Relaxed surfaces of HfY5N6 (C2/m)

Miller indices refer to the conventional cell with roughly a = 5.9 Å, b = 10.2 Å, c = 5.9 Å, beta = 109.5°. A slab's termination, or an adsorbate's site, needn't be the most stable one. Unless it was free, the lattice is the bulk crystal's, which may come from another functional.

A (131) slab (5 Hf, 30 N and 25 Y atoms), relaxed in r2SCAN:
60
Lattice="7.6197 0 0 3.0443 9.1451 0 0 0 25.1616" pbc="T T F"
Y 6.471 0.379 7.802
Y 1.895 1.933 7.79
N 7.269 2.79 7.832
Y 4.995 3.441 7.801
N 2.523 4.245 7.811
N 5.847 5.66 7.828
Y 3.375 6.463 7.803
N 8.723 7.108 7.815
Y 6.475 7.971 7.789
N 4.158 8.753 7.781
N 4.203 1.149 7.929
Hf 7.998 4.952 7.99
N 6.376 0.419 10.111
Hf 4.18 1.142 10.141
N 2.004 1.869 10.135
N 4.927 3.331 10.126
N 7.992 4.948 10.062
N 6.497 8.103 10.128
Y 7.229 2.646 10.204
Y 2.687 4.181 10.196
Y 5.689 5.725 10.196
N 3.43 6.477 10.229
Y 8.763 7.261 10.2
Y 4.191 8.764 10.165
N 4.181 1.14 12.465
Y 6.474 0.383 12.583
Y 1.903 1.905 12.581
Y 4.953 3.426 12.579
N 2.692 4.301 12.589
Y 8.002 4.95 12.599
N 5.606 5.757 12.576
Hf 3.426 6.478 12.581
N 8.865 7.198 12.586
Y 6.469 8.005 12.563
N 4.159 8.654 12.573
N 7.246 2.67 12.697
N 3.421 6.478 14.932
N 6.5 0.478 15.036
Y 4.197 1.164 14.958
N 1.803 1.941 15.027
Hf 7.247 2.668 15.02
Y 2.66 4.191 14.997
N 7.974 4.852 15.033
Y 5.708 5.694 14.962
Y 8.782 7.23 14.965
Y 4.164 8.774 14.966
N 5.051 3.391 15.051
N 6.478 8.007 15.099
N 7.223 2.661 17.233
Hf 6.473 8.003 17.172
N 4.158 1.02 17.329
N 5.748 5.848 17.347
N 8.624 7.295 17.334
Y 6.432 0.369 17.36
Y 1.911 1.877 17.372
Y 4.956 3.431 17.36
N 2.693 4.202 17.381
Y 7.995 4.984 17.373
Y 3.476 6.492 17.358
N 4.328 8.71 17.35

A (131) slab with HfN4Y5 beyond the crystal's formula (5 Hf, 28 N and 25 Y atoms), relaxed in r2SCAN:
58
Lattice="7.6197 0 0 3.0443 9.1451 0 0 0 24.957" pbc="T T F"
Y 6.577 0.295 7.663
Y 1.822 1.971 7.697
Y 4.986 3.561 7.667
N 2.708 4.313 7.732
Y 8.066 4.978 7.721
N 5.583 5.767 7.711
N 8.907 7.184 7.727
Y 6.383 7.893 7.684
N 4.142 8.628 7.706
N 7.273 2.668 7.812
Hf 3.4 6.464 7.912
N 6.503 0.485 10.01
N 1.811 1.944 9.999
N 5.058 3.388 10.01
N 7.977 4.856 10.029
N 3.419 6.471 9.974
Y 4.197 1.139 10.128
Hf 7.216 2.666 10.052
Y 2.669 4.164 10.112
Y 5.74 5.711 10.125
Y 8.732 7.262 10.098
N 6.478 8.004 10.113
Y 4.209 8.786 10.102
N 4.168 1.043 12.448
N 7.229 2.665 12.355
Y 6.485 0.381 12.462
Y 1.897 1.911 12.481
Y 4.954 3.43 12.478
Y 8.01 4.95 12.476
N 5.74 5.818 12.509
Y 3.423 6.479 12.495
N 8.653 7.282 12.473
Hf 6.476 8.003 12.478
N 4.299 8.724 12.484
N 2.678 4.195 12.602
Y 4.168 1.15 14.832
Y 7.239 2.696 14.845
Y 5.71 5.721 14.829
N 6.474 8.002 14.844
N 1.931 2.004 14.928
N 4.85 3.472 14.947
Hf 2.692 4.195 14.905
N 3.405 6.375 14.947
Y 8.743 7.22 14.855
Y 4.22 8.744 14.859
N 6.488 0.389 14.983
N 8.096 4.917 14.958
Hf 6.508 0.397 17.045
N 2.635 4.192 17.145
N 4.325 1.093 17.246
Y 1.842 1.882 17.236
N 7.199 2.547 17.225
N 4.045 8.821 17.23
Y 4.921 3.299 17.29
Y 8.085 4.889 17.26
Y 3.33 6.566 17.294
N 8.81 7.377 17.251
Y 6.569 8.112 17.273

A (131) slab with N6Y10 beyond the crystal's formula (8 Hf, 54 N and 50 Y atoms), relaxed in r2SCAN:
112
Lattice="9.6385 0 0 -4.8134 14.4593 0 0 0 25.1616" pbc="T T F"
Y 7.328 3.784 7.728
Y 2.502 13.089 7.735
Y -2.475 13.326 7.736
Y -0.001 1.211 7.796
N 2.145 1.197 7.835
Y 2.342 3.485 7.757
N 7.249 6.037 7.784
Y 0.082 6.086 7.819
N 2.423 6.243 7.822
Y 4.767 6.179 7.784
Y -2.39 8.436 7.837
N 4.688 8.435 7.85
Y 0.011 10.708 7.786
N 2.428 10.742 7.836
Y 4.849 10.79 7.809
N 4.786 13.211 7.776
N 0.002 3.655 7.912
N 0.132 8.447 7.863
N -2.388 10.82 7.934
Hf 2.42 8.439 8.029
Y 2.447 1.193 10.128
N -0.024 1.328 10.128
N 2.326 3.578 10.081
N 7.316 3.615 10.066
N 0.01 5.918 10.145
N 2.412 8.443 10.096
N -2.395 8.539 10.131
N -0.101 10.834 10.132
Hf -2.375 10.871 10.138
N 4.937 10.866 10.114
N -2.39 13.179 10.083
Y 7.155 1.198 10.206
Hf -0.013 3.606 10.161
Y 4.821 3.571 10.195
Y 2.432 5.982 10.192
N 4.829 6.036 10.241
Y 7.22 6.03 10.184
Y -0.01 8.431 10.245
Y 4.85 8.444 10.235
Y 2.392 10.876 10.213
Y 0.013 13.307 10.208
N 2.407 13.256 10.172
Y 4.811 13.265 10.175
N 4.817 1.22 10.338
N -0.008 3.626 12.44
N -2.398 10.866 12.435
N 4.824 3.737 12.538
Y 4.837 10.859 12.538
N 7.233 1.086 12.563
Y 0.002 1.197 12.561
Y 4.805 1.192 12.624
Y 2.402 3.6 12.563
Y 7.23 3.622 12.555
Y 0.002 6.025 12.581
N 2.524 6.029 12.584
Hf 4.821 6.025 12.581
N 7.118 6.022 12.577
N 4.819 8.314 12.624
Y 2.412 8.429 12.607
Y -2.398 8.451 12.599
Y 0.002 10.854 12.601
N 2.409 10.964 12.598
N 0.116 13.249 12.576
Y -2.405 13.255 12.581
Hf 2.415 13.255 12.581
N 4.713 13.261 12.586
N 2.402 1.185 12.727
N 0.012 8.424 12.721
N 4.826 10.831 14.824
Y 7.251 1.175 14.948
Y 0.014 3.619 14.916
Y 4.792 3.607 14.927
N 4.814 6.015 14.921
N 0.105 1.217 15.029
Hf 2.379 1.179 15.023
N 4.705 1.185 15.047
N 2.399 3.511 15.031
Y 2.422 6.021 14.977
N -0.006 6.133 15.017
Y 7.21 6.068 14.97
Hf 0.017 8.445 15.001
Y 4.821 8.48 14.967
N 0.028 10.723 15.034
Y -2.443 10.857 15.033
Y 2.488 10.852 14.955
Y 0.018 13.245 14.987
Y 4.816 13.204 14.954
N 2.422 13.255 14.99
N 7.23 3.607 15.066
N 2.326 8.435 15.096
N -2.322 8.473 15.08
N -2.42 13.331 15.078
Hf 7.222 3.611 17.132
N 2.392 1.23 17.228
N 0.002 8.396 17.249
N 7.215 1.309 17.326
N -0.128 3.603 17.299
Y 2.394 3.614 17.325
N 4.954 3.616 17.312
N 7.22 5.808 17.34
Y -0.078 5.964 17.342
N -2.141 10.854 17.327
Y -0.007 1.343 17.376
Y 4.793 1.261 17.352
Y 4.876 5.872 17.378
N 2.394 6.014 17.378
Y 2.315 8.267 17.434
Y -2.338 8.566 17.405
Y 0.005 10.84 17.365
Y -2.334 13.184 17.426
N 0.043 13.299 17.386
Y 2.327 13.422 17.426

A (131) slab with HfN4Y15 beyond the crystal's formula (8 Hf, 46 N and 50 Y atoms), relaxed in r2SCAN:
104
Lattice="10.2258 0 0 -3.4071 13.6289 0 0 0 24.957" pbc="T T F"
Y 4.36 0.79 7.7
Y 0.76 0.851 7.697
N 9.297 2.489 7.74
Y 7.611 4.116 7.715
Y 4.423 4.202 7.7
Y 0.711 4.289 7.694
Y 4.241 7.53 7.673
Y 7.724 7.501 7.682
Y 0.84 11.151 7.682
Y -2.55 11.264 7.677
Y 4.265 11.294 7.666
N 2.646 12.888 7.719
N 5.883 12.919 7.718
N 6.053 2.454 7.757
N 5.965 5.971 7.816
N -0.831 12.775 7.813
Hf 7.672 0.885 7.942
N 0.938 0.799 10.02
N 4.179 0.778 10.032
N 7.671 0.865 9.992
N 0.837 4.285 10.029
N 4.338 4.322 10.028
N 4.307 7.586 9.954
N 7.633 7.58 9.961
N 0.777 11.114 9.96
N -2.465 11.161 9.992
Y 2.56 2.567 10.134
Y 9.397 2.579 10.125
N 7.594 4.323 10.061
Y 2.57 5.889 10.106
Hf 5.982 5.941 10.078
Y -0.9 9.394 10.1
Y 2.594 9.408 10.065
Y 5.971 9.377 10.069
N 4.26 11.073 10.142
Hf -0.848 12.809 10.071
Y 2.546 12.756 10.128
Y 5.976 12.761 10.128
Y 5.941 2.562 10.156
Y -0.895 5.909 10.169
Y 4.251 7.658 12.349
N -0.845 12.797 12.339
N 5.973 5.964 12.382
N 5.889 9.446 12.432
Hf 4.256 11.047 12.418
Y 4.261 0.849 12.478
Y 7.67 0.848 12.502
Y 0.851 0.851 12.455
N 2.478 2.62 12.453
N 9.45 2.612 12.472
Hf 0.858 4.281 12.539
Y 4.269 4.281 12.503
Y 7.657 4.257 12.504
N -0.775 5.882 12.525
N 2.46 5.86 12.491
Y 7.67 7.664 12.478
N 2.654 9.468 12.466
Y 0.845 11.047 12.454
Y -2.543 11.07 12.453
N 2.636 12.708 12.504
N 5.89 12.716 12.485
N 5.959 2.531 12.618
Y 0.863 7.67 12.608
N -0.859 9.364 12.575
Y 2.568 2.572 14.829
Y 9.364 2.566 14.829
N 0.854 4.254 14.815
Y 6.009 9.419 14.788
Y 5.943 12.748 14.832
Y -0.827 12.766 14.801
Y 2.554 12.76 14.823
N 4.342 0.921 14.925
N 7.583 0.9 14.937
Hf 5.962 2.519 14.886
Y 2.519 5.92 14.892
Y 6.014 5.933 14.857
Y -0.857 5.95 14.888
Hf -0.868 9.386 14.879
Y 2.543 9.438 14.85
N -2.48 11.005 14.896
N 0.776 11.005 14.929
N 4.277 11.043 14.928
N 0.85 0.834 14.965
N 4.337 4.213 14.997
N 7.579 4.166 14.965
N 0.807 7.742 15.003
N 7.707 7.747 14.995
Hf 0.849 0.813 17.015
N 5.945 2.553 17.144
N -0.851 9.357 17.141
N 2.468 2.439 17.238
N 9.456 2.409 17.239
Y -2.497 11.211 17.242
N 6.042 12.838 17.217
N -0.939 12.874 17.2
Y 7.761 0.847 17.26
Y 4.161 0.909 17.257
Y 0.849 4.034 17.291
Y 7.664 4.064 17.28
Y 4.273 4.176 17.275
Y 0.873 7.797 17.284
Y 7.616 7.827 17.275
Y 4.403 11.038 17.263
Y 0.691 11.126 17.257

A (131) slab with HfN2Y5 beyond the crystal's formula (5 Hf, 26 N and 25 Y atoms), relaxed in r2SCAN:
56
Lattice="7.6197 0 0 3.0443 9.1451 0 0 0 25.1616" pbc="T T F"
Y 6.5 0.495 7.816
Y 1.918 1.836 7.815
N 7.258 2.803 7.832
Y 4.997 3.379 7.827
N 5.85 5.663 7.826
Y 3.533 6.527 7.805
Y 6.454 8.051 7.819
N 4.217 8.756 7.783
N 4.202 1.147 7.924
Hf 7.795 4.855 7.977
N 7.973 4.943 10.03
N 6.384 0.423 10.111
N 2.006 1.875 10.124
N 4.92 3.323 10.135
N 6.51 8.101 10.125
Hf 4.189 1.147 10.185
Y 2.681 4.196 10.234
Y 5.678 5.727 10.227
N 3.433 6.48 10.2
Y 8.778 7.254 10.226
Y 4.182 8.762 10.209
Y 7.243 2.642 10.252
N 4.178 1.14 12.454
Y 6.475 0.382 12.586
Y 1.903 1.905 12.581
Y 4.952 3.428 12.576
N 2.69 4.298 12.561
Y 7.993 4.95 12.599
N 5.61 5.758 12.604
Hf 3.426 6.478 12.581
N 8.861 7.197 12.558
Y 6.478 8.005 12.562
N 4.161 8.657 12.601
N 7.249 2.67 12.708
Y 4.184 1.168 14.91
Y 5.693 5.701 14.936
Y 8.793 7.228 14.935
Y 4.17 8.759 14.928
N 6.506 0.487 15.026
N 1.801 1.935 15.038
Hf 7.237 2.663 14.976
Y 2.669 4.193 14.953
N 7.961 4.854 15.037
N 3.418 6.475 14.962
N 5.043 3.387 15.05
N 6.498 8.012 15.132
N 7.225 2.663 17.238
Hf 6.676 8.1 17.184
Y 6.43 0.431 17.335
N 4.169 1.007 17.33
Y 1.889 1.973 17.347
Y 4.927 3.315 17.346
Y 8.017 4.904 17.342
N 8.621 7.292 17.336
N 2.634 4.199 17.378
Y 3.318 6.428 17.357
